Relaxed structures: I4/mcm V5Si3(100) on I-42m Ag2BaGeS4(001)

2 cells of V5Si3(100) on 2 of Ag2BaGeS4(001), with [010] along [1-10]; the film is strained by +3.1% and +2.7% in the plane and −1.2% along its normal. The learned potential PET-MAD placed the film on the substrate, for up to three pairs of terminations. DFT then relaxed up to 6 Å on each side of the interface, with the rest of the substrate held and the rest of the film rigid, and the same atoms of each slab alone.

The interface (24 Ag, 12 Ba, 12 Ge, 48 S, 36 Si and 60 V atoms), relaxed in r2SCAN+rVV10:
192
Lattice="6.8125 6.8125 0 -6.8125 6.8125 0 0 0 50.4" pbc="T T F"
S 1.258 1.415 6.704
S -1.277 5.429 6.691
S 1.258 8.227 6.704
S -1.277 12.242 6.691
Ag -0.01 3.42 6.787
Ag -0.01 10.233 6.787
Ge -0.007 0.008 7.868
Ge -0.007 6.82 7.868
Ba -3.407 3.408 8.13
Ba 3.406 3.408 8.13
S -5.502 5.57 9.185
S 1.311 5.57 9.185
S -1.315 8.065 9.201
S 5.498 8.065 9.201
Ag -0.001 3.415 9.89
Ag 0 10.227 9.89
Ag -3.41 6.813 10
Ag 3.403 6.813 10
S 2.094 2.119 10.773
S -2.097 4.698 10.774
S 2.094 8.931 10.773
S -2.097 11.51 10.774
Ba 0 0 12.004
Ge -3.406 3.406 12.004
Ge 3.406 3.406 12.004
Ba 0 6.813 12.004
S -2.113 2.113 13.255
S -4.7 4.7 13.255
S 2.113 4.7 13.255
S -2.113 8.925 13.255
Ag 0 3.406 14.004
Ag -3.406 6.813 14.004
Ag 3.406 6.812 14.004
Ag 0 10.219 14.004
S 1.293 1.293 14.753
S -1.293 5.519 14.753
S 5.519 5.519 14.753
S 1.293 8.106 14.753
Ge 0 0 16.004
Ba -3.406 3.406 16.004
Ba 3.406 3.406 16.004
Ge 0 6.813 16.004
S -1.293 1.293 17.255
S -5.519 5.519 17.255
S 1.293 5.519 17.255
S -1.293 8.106 17.255
Ag 0 3.406 18.004
Ag -3.406 6.813 18.004
Ag 3.406 6.812 18.004
Ag 0 10.219 18.004
S 2.113 2.113 18.754
S -2.113 4.7 18.754
S 4.7 4.7 18.754
S 2.113 8.925 18.754
Ba 0 0 20.005
Ge -3.406 3.406 20.005
Ge 3.406 3.406 20.005
Ba 0 6.813 20.005
S -2.113 2.113 21.256
S -4.7 4.7 21.256
S 2.113 4.7 21.256
S -2.113 8.925 21.256
Ag 0 3.406 22.005
Ag -3.406 6.813 22.005
Ag 3.406 6.812 22.005
Ag 0 10.219 22.005
S 1.293 1.293 22.754
S -1.293 5.519 22.754
S 5.519 5.519 22.754
S 1.293 8.106 22.754
Ge 0 0 24.005
Ba -3.406 3.406 24.005
Ba 3.406 3.406 24.005
Ge 0 6.813 24.005
S 1.273 5.476 25.246
S 5.432 8.092 25.153
S -1.31 8.175 25.218
S 1.322 12.272 25.173
Ag 0.107 10.163 25.731
Ag -0.077 3.339 26.184
Ag 3.346 6.668 26.499
Ag -3.449 6.869 26.657
S -2.175 4.696 26.877
S 2.309 8.934 26.899
S 2.077 2.181 27.011
S 4.481 4.558 27.295
Ba 6.647 6.652 27.539
Ba 0.015 6.942 27.72
Ge -3.28 3.365 28.404
Ge 3.008 3.466 28.753
S -1.339 2.097 28.961
S -4.706 5.684 29.038
Ag 3.602 6.071 29.571
Ag -3.151 7.915 29.597
S 0.332 8.999 30.148
S -0.016 5.261 30.216
V 2.373 10.769 30.674
V -1.928 3.492 30.797
V -5.38 6.743 30.892
V 5.678 7.546 30.87
V 2.052 4.238 31.037
V -1.749 9.963 31.043
V 1.494 6.879 31.253
V -1.096 7.368 31.28
Si 3.364 8.523 31.629
Si -0.261 11.981 31.611
Si 0.601 2.252 31.657
Si -2.978 5.725 31.672
V 4.194 6.097 32.33
V -3.836 8.15 32.38
V 0.848 9.453 32.406
V -0.46 4.8 32.455
Si 3.577 3.714 32.999
V -4.978 5.399 33.133
V 0.171 0.293 33.207
V -1.495 2.019 33.164
V -3.217 3.704 33.181
Si 1.895 5.43 33.195
Si -1.526 8.818 33.195
Si 0.195 7.13 33.292
V 1.254 3.048 33.875
V -2.201 6.447 33.888
V 2.567 7.806 33.865
V -0.903 11.189 33.854
Si 4.974 6.836 34.643
Si -4.624 7.394 34.644
Si -1.227 3.992 34.672
Si 1.589 10.253 34.657
V 3.268 5.025 35.204
V -2.907 9.214 35.208
V 0.533 5.74 35.288
V -0.173 8.522 35.285
V -0.154 1.666 35.683
V -3.566 5.08 35.686
V 3.926 9.164 35.688
V 0.516 12.572 35.68
Si 1.613 3.442 36.242
Si -1.793 6.848 36.242
Si 2.159 7.398 36.241
Si -1.247 10.804 36.241
V -0.852 4.385 37.08
V 4.623 6.456 37.079
V -4.258 7.792 37.08
V 1.217 9.862 37.079
Si 0.182 0.311 37.764
Si -1.522 2.014 37.765
Si -3.224 3.717 37.764
V 3.59 3.72 37.764
Si -4.928 5.42 37.765
V 1.885 5.421 37.764
V 0.183 7.126 37.764
V -1.521 8.828 37.764
V 0.85 2.682 38.448
V -2.556 6.089 38.448
V 2.92 8.161 38.448
V -0.486 11.567 38.448
Si -0.081 5.157 39.259
Si 3.853 5.685 39.26
Si -3.487 8.563 39.259
Si 0.447 9.092 39.26
V -1.85 3.392 39.837
V -5.256 6.798 39.837
V 5.618 7.452 39.836
V 2.212 10.858 39.836
V 2.242 4.079 40.34
V 1.525 6.769 40.341
V -1.164 7.486 40.34
V -1.881 10.175 40.341
Si 0.457 2.291 40.836
Si -2.949 5.697 40.836
Si 3.312 8.549 40.834
Si -0.095 11.955 40.834
V -0.439 4.808 41.606
V 4.204 6.034 41.611
V -3.845 8.214 41.606
V 0.798 9.44 41.611
V 0.18 0.31 42.342
V -1.525 2.02 42.345
V -3.227 3.717 42.342
V -4.931 5.426 42.345
Si 3.584 3.718 42.52
Si 1.881 5.424 42.515
Si 0.178 7.125 42.52
Si -1.526 8.83 42.515
V 2.629 7.88 43.049
V -0.778 11.286 43.049
V 1.132 2.973 43.051
V -2.274 6.379 43.051
Si -1.198 4.052 43.748
Si 4.962 6.804 43.748
Si -4.604 7.458 43.748
Si 1.556 10.211 43.748

The strained slab of I4/mcm V5Si3(100) alone (36 Si and 60 V atoms), relaxed in r2SCAN+rVV10:
96
Lattice="6.8125 6.8125 0 -6.8125 6.8125 0 0 0 25.92" pbc="T T F"
V -1.829 3.422 6.513
V -5.235 6.828 6.512
V 5.55 7.394 6.513
V 2.143 10.8 6.513
V 2.169 4.012 6.927
V 1.554 6.801 6.927
V -1.237 7.418 6.927
V -1.852 10.208 6.927
Si 0.439 2.282 7.126
Si -2.968 5.689 7.126
Si 3.283 8.532 7.126
Si -0.124 11.939 7.126
V -0.493 4.756 7.977
V 4.213 6.057 7.977
V -3.899 8.163 7.977
V 0.807 9.463 7.977
V 0.158 0.298 8.733
V -1.545 2.001 8.732
V -3.249 3.704 8.731
V -4.952 5.408 8.732
Si 3.564 3.703 8.843
Si 1.861 5.406 8.843
Si 0.158 7.11 8.843
Si -1.546 8.813 8.843
V 1.168 3.011 9.441
V -2.238 6.417 9.441
V 2.553 7.803 9.44
V -0.853 11.21 9.44
Si -1.266 3.984 10.248
Si 4.986 6.829 10.248
Si -4.671 7.391 10.248
Si 1.58 10.236 10.247
V 3.231 5.074 10.887
V 0.491 5.739 10.886
V -0.175 8.48 10.887
V -2.915 9.145 10.886
V -0.182 1.662 11.297
V -3.588 5.068 11.297
V 3.903 9.152 11.297
V 0.497 12.559 11.297
Si 1.588 3.428 11.844
Si -1.818 6.834 11.844
Si 2.134 7.384 11.843
Si -1.272 10.79 11.843
V -0.877 4.371 12.682
V 4.598 6.442 12.682
V -4.283 7.778 12.682
V 1.192 9.848 12.682
Si 0.157 0.297 13.366
Si -1.547 2 13.367
Si -3.249 3.704 13.366
V 3.564 3.706 13.366
Si -4.953 5.406 13.367
V 1.86 5.408 13.366
V 0.158 7.112 13.366
V -1.546 8.814 13.366
V 0.825 2.668 14.051
V -2.581 6.075 14.051
V 2.895 8.147 14.051
V -0.511 11.553 14.051
Si -0.106 5.143 14.861
Si 3.828 5.671 14.863
Si -3.512 8.549 14.861
Si 0.422 9.078 14.863
V -1.875 3.378 15.439
V -5.282 6.784 15.439
V 5.593 7.438 15.438
V 2.187 10.844 15.438
V 2.217 4.065 15.943
V 1.5 6.755 15.944
V -1.189 7.472 15.943
V -1.906 10.161 15.944
Si 0.432 2.277 16.439
Si -2.974 5.683 16.439
Si 3.287 8.535 16.436
Si -0.12 11.941 16.436
V -0.464 4.794 17.209
V 4.179 6.02 17.213
V -3.87 8.2 17.209
V 0.773 9.427 17.213
V 0.154 0.296 17.945
V -1.55 2.006 17.947
V -3.252 3.703 17.945
V -4.956 5.412 17.947
Si 3.559 3.705 18.123
Si 1.855 5.41 18.117
Si 0.153 7.111 18.123
Si -1.551 8.816 18.117
V 1.107 2.959 18.654
V -2.299 6.365 18.654
V 2.604 7.866 18.652
V -0.803 11.272 18.652
Si -1.223 4.038 19.35
Si 4.937 6.79 19.351
Si -4.629 7.444 19.35
Si 1.531 10.197 19.351

The interface (24 Ag, 12 Ba, 12 Ge, 48 S, 36 Si and 60 V atoms), relaxed in r2SCAN+rVV10:
192
Lattice="6.8125 6.8125 0 -6.8125 6.8125 0 0 0 51.2" pbc="T T F"
S -1.277 5.429 6.64
S -1.277 12.242 6.64
S 1.258 1.415 6.653
Ag -0.01 3.42 6.735
S 1.258 8.227 6.653
Ag -0.01 10.233 6.735
Ge -0.007 0.008 7.817
Ge -0.007 6.82 7.817
Ba -3.407 3.408 8.079
Ba 3.406 3.408 8.079
S -5.502 5.57 9.134
S 1.311 5.57 9.134
S -1.315 8.065 9.15
S 5.498 8.065 9.15
Ag -0.001 3.415 9.839
Ag 0 10.227 9.839
Ag -3.41 6.813 9.949
Ag 3.403 6.813 9.949
S 2.094 2.119 10.722
S -2.097 4.698 10.723
S 2.094 8.931 10.722
S -2.097 11.51 10.723
Ba 0 0 11.953
Ge -3.406 3.406 11.953
Ge 3.406 3.406 11.953
Ba 0 6.813 11.953
S -2.113 2.113 13.203
S -4.7 4.7 13.203
S 2.113 4.7 13.203
S -2.113 8.925 13.203
Ag 0 3.406 13.953
Ag -3.406 6.813 13.953
Ag 3.406 6.812 13.953
Ag 0 10.219 13.953
S 1.293 1.293 14.702
S -1.293 5.519 14.702
S 5.519 5.519 14.702
S 1.293 8.106 14.702
Ge 0 0 15.953
Ba -3.406 3.406 15.953
Ba 3.406 3.406 15.953
Ge 0 6.813 15.953
S -1.293 1.293 17.204
S -5.519 5.519 17.204
S 1.293 5.519 17.204
S -1.293 8.106 17.204
Ag 0 3.406 17.953
Ag -3.406 6.813 17.953
Ag 3.406 6.812 17.953
Ag 0 10.219 17.953
S 2.113 2.113 18.703
S -2.113 4.7 18.703
S 4.7 4.7 18.703
S 2.113 8.925 18.703
Ba 0 0 19.954
Ge -3.406 3.406 19.954
Ge 3.406 3.406 19.954
Ba 0 6.813 19.954
S -2.113 2.113 21.204
S -4.7 4.7 21.204
S 2.113 4.7 21.204
S -2.113 8.925 21.204
Ag 0 3.406 21.954
Ag -3.406 6.813 21.954
Ag 3.406 6.812 21.954
Ag 0 10.219 21.954
S 1.293 1.293 22.703
S -1.293 5.519 22.703
S 5.519 5.519 22.703
S 1.293 8.106 22.703
Ge 0 0 23.954
Ba -3.406 3.406 23.954
Ba 3.406 3.406 23.954
Ge 0 6.813 23.954
S -1.204 1.361 25.216
S 1.286 5.449 25.167
S -5.497 5.573 25.234
S -1.258 8.064 25.323
Ag -0.136 3.509 25.481
Ag -0.031 10.282 25.941
Ag 3.525 6.611 26.047
Ag -3.525 7.009 26.353
S 2.335 8.695 26.538
S 4.436 4.453 26.604
S -2.161 4.84 26.712
Ba 6.386 6.551 27.944
Ge 3.589 10.013 27.857
Ba 0.271 6.752 27.994
S -4.6 8.083 28.426
Ge 3.333 3.465 28.721
S 1.746 11.065 28.655
S -1.515 2.531 29.03
S -1.337 9.359 28.97
Ag -3.027 5.955 29.158
S 4.182 5.754 30.141
V -4.53 7.629 30.779
V -1.081 10.902 30.819
V 1.462 11.396 30.85
V -1.99 8.182 30.881
Ag 4.981 8.094 31.104
Si 0.099 13.274 31.626
Si -2.958 5.851 31.679
Si 0.45 9.186 31.735
Si -3.62 9.812 31.718
V 0.902 2.007 32.531
V 4.248 5.456 32.461
V -0.618 6.874 32.547
V 2.769 10.286 32.564
Si 0.131 4.449 32.977
Si 1.802 6.155 33.009
Si -1.587 2.788 33.119
Si 3.455 7.887 33.123
V -3.262 7.841 33.238
V -1.577 9.557 33.25
V 0.098 11.28 33.222
V -4.938 6.139 33.291
V 5.889 7.187 33.844
V 2.455 3.814 33.886
V -2.202 5.103 33.875
V 1.133 8.492 33.943
Si -5.254 8.137 34.749
Si -1.878 11.567 34.722
Si -1.308 7.573 34.758
Si 2.073 10.955 34.761
V -0.208 3.113 35.218
V 0.477 5.781 35.198
V 3.156 6.499 35.232
V 3.888 9.206 35.254
V -3.624 6.485 35.747
V -0.246 9.893 35.738
V 0.469 12.635 35.731
V -2.942 9.232 35.751
Si 2.094 4.184 36.283
Si -1.849 4.712 36.277
Si 5.51 7.58 36.267
Si 1.557 8.125 36.3
V 1.159 1.709 37.126
V 4.565 5.115 37.126
V -0.91 7.186 37.126
V 2.496 10.592 37.126
V -1.578 2.745 37.81
V 0.124 4.45 37.81
Si -4.984 6.15 37.811
V 1.828 6.151 37.81
Si -3.281 7.854 37.81
V 3.53 7.856 37.81
Si -1.578 9.556 37.811
Si 0.125 11.26 37.81
V 2.863 3.412 38.495
V -2.613 5.484 38.495
V 6.269 6.819 38.495
V 0.793 8.891 38.495
Si 0.388 2.48 39.322
Si 3.794 5.886 39.322
Si -0.141 6.415 39.324
Si 3.266 9.821 39.324
V -4.658 7.53 39.865
V -1.903 8.181 39.867
V -1.252 10.936 39.865
V 1.504 11.587 39.867
V -1.217 4.091 40.397
V 1.47 4.81 40.396
V 2.189 7.498 40.397
V 4.876 8.216 40.396
Si -3.01 5.88 40.864
Si 0.397 9.286 40.864
Si -3.554 9.826 40.865
Si -0.147 13.233 40.865
V 0.775 2.1 41.696
V 4.181 5.507 41.696
V -0.514 6.797 41.701
V 2.892 10.204 41.701
V -4.985 6.152 42.392
V -3.281 7.852 42.393
V -1.578 9.558 42.392
V 0.126 11.259 42.393
Si -1.573 2.744 42.575
Si 0.127 4.447 42.577
Si 1.833 6.15 42.575
Si 3.533 7.853 42.577
V 2.582 3.694 43.085
V -2.326 5.201 43.084
V 5.989 7.1 43.085
V 1.08 8.607 43.084
Si -1.238 7.52 43.962
Si -5.324 8.196 43.962
Si 2.169 10.926 43.962
Si -1.918 11.603 43.962
V -3.602 6.481 44.572
V -2.957 9.242 44.57
V -0.195 9.887 44.572
V 0.449 12.649 44.57

The strained slab of I4/mcm V5Si3(100) alone (36 Si and 60 V atoms), relaxed in r2SCAN+rVV10:
96
Lattice="6.8125 6.8125 0 -6.8125 6.8125 0 0 0 26.88" pbc="T T F"
V -4.695 7.505 6.611
V -1.938 8.151 6.612
V -1.288 10.913 6.612
V 1.469 11.559 6.612
Si -3.008 5.816 7.286
Si 0.398 9.223 7.286
Si -3.624 9.841 7.287
Si -0.218 13.248 7.286
V 0.854 1.956 8.174
V 4.261 5.362 8.174
V -0.673 6.888 8.173
V 2.733 10.295 8.173
Si -1.613 2.719 8.629
Si 0.09 4.422 8.629
Si 1.793 6.125 8.629
Si 3.496 7.828 8.629
V -5.019 6.125 8.872
V -3.316 7.828 8.871
V -1.613 9.531 8.872
V 0.09 11.235 8.871
V 2.438 3.778 9.517
V -2.258 5.067 9.516
V 5.844 7.184 9.517
V 1.149 8.473 9.516
Si -1.341 7.555 10.385
Si -5.291 8.101 10.385
Si 2.065 10.962 10.385
Si -1.885 11.507 10.385
V -0.271 3.079 10.841
V 0.45 5.764 10.841
V 3.135 6.485 10.841
V 3.857 9.171 10.841
V -3.652 6.46 11.382
V -2.98 9.196 11.383
V -0.246 9.867 11.382
V 0.426 12.602 11.383
Si 2.058 4.155 11.908
Si -1.879 4.687 11.907
Si 5.464 7.562 11.908
Si 1.527 8.094 11.907
V 1.124 1.682 12.755
V 4.53 5.089 12.755
V -0.945 7.159 12.755
V 2.462 10.566 12.755
V -1.613 2.719 13.439
V 0.089 4.423 13.44
Si -5.019 6.123 13.44
V 1.793 6.125 13.439
Si -3.316 7.827 13.439
V 3.495 7.829 13.44
Si -1.613 9.53 13.44
Si 0.09 11.233 13.439
V 2.828 3.386 14.124
V -2.648 5.458 14.124
V 6.235 6.792 14.124
V 0.758 8.864 14.124
Si 0.353 2.454 14.952
Si 3.759 5.86 14.952
Si -0.175 6.388 14.953
Si 3.231 9.795 14.953
V -4.693 7.504 15.494
V -1.937 8.155 15.496
V -1.287 10.91 15.494
V 1.469 11.561 15.496
V -1.252 4.065 16.027
V 1.435 4.783 16.025
V 2.154 7.471 16.027
V 4.841 8.19 16.025
Si -3.045 5.854 16.494
Si 0.362 9.26 16.494
Si -3.588 9.8 16.494
Si -0.182 13.206 16.494
V 0.74 2.074 17.325
V 4.146 5.48 17.325
V -0.549 6.771 17.331
V 2.857 10.177 17.331
V -5.019 6.125 18.022
V -3.316 7.826 18.022
V -1.613 9.532 18.022
V 0.091 11.232 18.022
Si -1.608 2.717 18.204
Si 0.092 4.421 18.206
Si 1.798 6.124 18.204
Si 3.498 7.827 18.206
V 2.547 3.667 18.714
V -2.361 5.174 18.713
V 5.954 7.074 18.714
V 1.045 8.581 18.713
Si -1.272 7.494 19.591
Si -5.359 8.17 19.592
Si 2.134 10.9 19.591
Si -1.952 11.576 19.592
V -3.636 6.454 20.201
V -2.992 9.216 20.199
V -0.23 9.861 20.201
V 0.414 12.622 20.199

The interface (24 Ag, 12 Ba, 12 Ge, 48 S, 36 Si and 60 V atoms), relaxed in r2SCAN+rVV10:
192
Lattice="6.8125 6.8125 0 -6.8125 6.8125 0 0 0 50.4" pbc="T T F"
S 1.258 1.415 6.783
S -1.277 5.429 6.77
S 1.258 8.227 6.783
S -1.277 12.242 6.77
Ag -0.01 3.42 6.865
Ag -0.01 10.233 6.865
Ge -0.007 0.008 7.947
Ge -0.007 6.82 7.947
Ba -3.407 3.408 8.209
Ba 3.406 3.408 8.209
S -5.502 5.57 9.264
S 1.311 5.57 9.264
S -1.315 8.065 9.28
S 5.498 8.065 9.28
Ag -0.001 3.415 9.969
Ag 0 10.227 9.969
Ag -3.41 6.813 10.079
Ag 3.403 6.813 10.079
S 2.094 2.119 10.852
S -2.097 4.698 10.853
S 2.094 8.931 10.852
S -2.097 11.51 10.853
Ba 0 0 12.082
Ge -3.406 3.406 12.082
Ge 3.406 3.406 12.082
Ba 0 6.813 12.082
S -2.113 2.113 13.333
S -4.7 4.7 13.333
S 2.113 4.7 13.333
S -2.113 8.925 13.333
Ag 0 3.406 14.083
Ag -3.406 6.813 14.083
Ag 3.406 6.812 14.083
Ag 0 10.219 14.083
S 1.293 1.293 14.832
S -1.293 5.519 14.832
S 5.519 5.519 14.832
S 1.293 8.106 14.832
Ge 0 0 16.083
Ba -3.406 3.406 16.083
Ba 3.406 3.406 16.083
Ge 0 6.813 16.083
S -1.293 1.293 17.334
S -5.519 5.519 17.334
S 1.293 5.519 17.334
S -1.293 8.106 17.334
Ag 0 3.406 18.083
Ag -3.406 6.813 18.083
Ag 3.406 6.812 18.083
Ag 0 10.219 18.083
S 2.113 2.113 18.833
S -2.113 4.7 18.833
S 4.7 4.7 18.833
S 2.113 8.925 18.833
Ba 0 0 20.083
Ge -3.406 3.406 20.083
Ge 3.406 3.406 20.083
Ba 0 6.813 20.083
S -2.113 2.113 21.334
S -4.7 4.7 21.334
S 2.113 4.7 21.334
S -2.113 8.925 21.334
Ag 0 3.406 22.084
Ag -3.406 6.813 22.084
Ag 3.406 6.812 22.084
Ag 0 10.219 22.084
S 1.293 1.293 22.833
S -1.293 5.519 22.833
S 5.519 5.519 22.833
S 1.293 8.106 22.833
Ge 0 0 24.084
Ba -3.406 3.406 24.084
Ba 3.406 3.406 24.084
Ge 0 6.813 24.084
S -1.352 8.2 25.177
S 1.288 12.256 25.278
S 1.274 5.61 25.42
S 5.47 8.028 25.351
Ag -0.137 10.302 25.798
Ag 0.026 3.382 25.972
Ag -3.337 6.7 26.148
Ag 3.414 6.756 26.197
S -4.829 8.726 26.623
S -1.922 4.74 26.834
S 2.321 9.086 26.905
S 4.486 4.528 27.104
Ba -0.112 7.469 27.891
Ba -0.015 13.354 27.967
Ge -3.311 3.655 28.245
Ge -3.821 9.78 28.351
S -1.701 2.146 29.345
S -2.771 7.74 29.28
S 1.337 5.499 29.473
S 0.036 10.396 29.479
Ag 3.873 5.229 29.703
Ag -3.551 5.274 30.16
Si 0.996 3.95 30.929
Si 4.416 7.472 30.857
Si -1.595 10.175 30.898
Si -5.292 6.851 30.955
V -2.663 7.86 31.549
V 0.727 11.241 31.549
V -1.28 2.969 31.614
V 2.049 6.372 31.57
Si -3.665 3.707 32.213
Si -1.885 5.405 32.179
Si -0.286 7.187 32.161
Si 1.458 8.809 32.154
V 3.157 3.714 32.322
V 4.837 5.442 32.332
V -0.335 0.347 32.404
V 1.424 2.034 32.361
V -4.254 6.088 33.007
V 3.767 8.236 33.022
V 0.42 4.891 33.063
V -0.851 9.489 33.058
Si 2.861 5.73 33.806
Si -3.388 8.541 33.811
Si 0.019 11.956 33.811
Si -0.545 2.352 33.853
V -2.329 4.099 34.333
V -1.612 6.779 34.345
V 1.06 7.498 34.329
V 1.777 10.175 34.348
V 1.78 3.375 34.815
V 5.155 6.78 34.818
V -5.738 7.443 34.818
V -2.334 10.869 34.811
Si -0.026 5.136 35.409
Si -3.961 5.691 35.388
Si 3.395 8.558 35.395
Si -0.565 9.087 35.41
V -0.956 2.677 36.22
V 2.451 6.083 36.22
V -3.024 8.154 36.22
V 0.382 11.561 36.22
Si -0.286 0.306 36.905
Si 1.417 2.009 36.904
V -3.693 3.713 36.904
Si 3.12 3.712 36.905
V -1.991 5.418 36.905
Si 4.823 5.416 36.904
V -0.286 7.12 36.904
V 1.415 8.824 36.905
V 0.749 4.381 37.589
V -4.728 6.453 37.589
V 4.155 7.787 37.589
V -1.321 9.859 37.589
Si -1.715 3.44 38.426
Si 1.691 6.846 38.426
Si -2.262 7.395 38.426
Si 1.145 10.802 38.426
V 0.039 1.687 38.976
V 3.445 5.093 38.976
V -4.017 9.149 38.977
V -0.611 12.555 38.977
V -3.372 5.098 39.369
V -0.603 5.74 39.368
V 0.034 8.505 39.369
V 2.803 9.146 39.368
Si 1.148 3.977 40.027
Si -5.131 6.85 40.027
Si 4.554 7.384 40.027
Si -1.725 10.256 40.027
V -1.298 3.023 40.789
V 2.108 6.429 40.789
V -2.677 7.807 40.79
V 0.729 11.213 40.79
Si -3.689 3.713 41.403
Si -1.987 5.415 41.399
Si -0.283 7.119 41.403
Si 1.42 8.821 41.399
V -0.288 0.307 41.59
V 1.419 2.005 41.588
V 3.118 3.713 41.59
V 4.825 5.412 41.588
V 0.319 4.809 42.273
V -4.294 6.022 42.273
V 3.725 8.215 42.273
V -0.888 9.428 42.273
Si -0.617 2.345 43.117
Si 2.789 5.752 43.117
Si -3.356 8.49 43.118
Si 0.05 11.896 43.118
V -2.359 4.087 43.362
V -1.619 6.739 43.363
V 1.047 7.494 43.362
V 1.787 10.145 43.363
V 1.731 3.409 43.7
V 5.137 6.815 43.7
V -5.702 7.432 43.7
V -2.296 10.838 43.7

The strained slab of I4/mcm V5Si3(100) alone (36 Si and 60 V atoms), relaxed in r2SCAN+rVV10:
96
Lattice="6.8125 6.8125 0 -6.8125 6.8125 0 0 0 25.92" pbc="T T F"
Si 1.088 4.16 6.562
Si -5.07 6.911 6.561
Si 4.494 7.565 6.562
Si -1.663 10.317 6.561
V -1.254 3.097 7.27
V 2.152 6.503 7.27
V -2.726 7.976 7.269
V 0.68 11.382 7.269
Si -3.694 3.832 7.808
Si -1.991 5.536 7.809
Si -0.288 7.238 7.808
Si 1.415 8.942 7.809
V -0.287 0.427 7.956
V 1.414 2.128 7.956
V 3.119 3.833 7.956
V 4.819 5.534 7.956
V 0.324 4.923 8.69
V -4.307 6.147 8.689
V 3.73 8.329 8.69
V -0.901 9.553 8.69
Si -0.568 2.408 9.474
Si 2.838 5.814 9.474
Si -3.417 8.662 9.473
Si -0.011 12.068 9.473
V -2.352 4.191 9.993
V -1.633 6.879 9.992
V 1.054 7.597 9.993
V 1.774 10.285 9.992
V 1.744 3.501 10.469
V 5.15 6.907 10.469
V -5.73 7.567 10.469
V -2.324 10.973 10.469
Si -3.966 5.802 11.05
Si -0.022 5.264 11.051
Si 3.384 8.67 11.051
Si -0.56 9.209 11.05
V -0.96 2.794 11.871
V 2.446 6.2 11.871
V -3.029 8.271 11.871
V 0.378 11.678 11.871
Si -0.29 0.423 12.556
Si 1.412 2.126 12.555
V -3.697 3.83 12.555
Si 3.116 3.829 12.556
V -1.995 5.535 12.556
Si 4.819 5.533 12.555
V -0.291 7.237 12.555
V 1.411 8.941 12.556
V 0.745 4.498 13.24
V -4.732 6.57 13.24
V 4.151 7.904 13.24
V -1.326 9.976 13.24
Si -1.72 3.557 14.077
Si 1.687 6.963 14.077
Si -2.266 7.512 14.077
Si 1.14 10.918 14.077
V 0.035 1.804 14.627
V 3.441 5.21 14.627
V -4.021 9.266 14.628
V -0.615 12.672 14.628
V -3.376 5.215 15.02
V -0.607 5.856 15.018
V 0.03 8.622 15.02
V 2.799 9.263 15.018
Si 1.143 4.094 15.678
Si -5.136 6.967 15.678
Si 4.55 7.501 15.678
Si -1.729 10.373 15.678
V -1.302 3.14 16.44
V 2.104 6.546 16.44
V -2.681 7.923 16.441
V 0.725 11.33 16.441
Si -1.991 5.532 17.05
Si 1.415 8.938 17.05
Si -3.694 3.83 17.054
Si -0.288 7.236 17.054
V -0.292 0.424 17.241
V 1.415 2.122 17.239
V 3.114 3.83 17.241
V 4.821 5.529 17.239
V 0.315 4.926 17.924
V -4.298 6.139 17.923
V 3.721 8.332 17.924
V -0.892 9.545 17.923
Si -0.621 2.462 18.768
Si 2.785 5.869 18.768
Si -3.361 8.607 18.769
Si 0.046 12.013 18.769
V -2.363 4.204 19.013
V -1.623 6.856 19.014
V 1.043 7.611 19.013
V 1.783 10.262 19.014
V 1.727 3.526 19.351
V 5.133 6.932 19.351
V -5.707 7.549 19.351
V -2.3 10.955 19.351
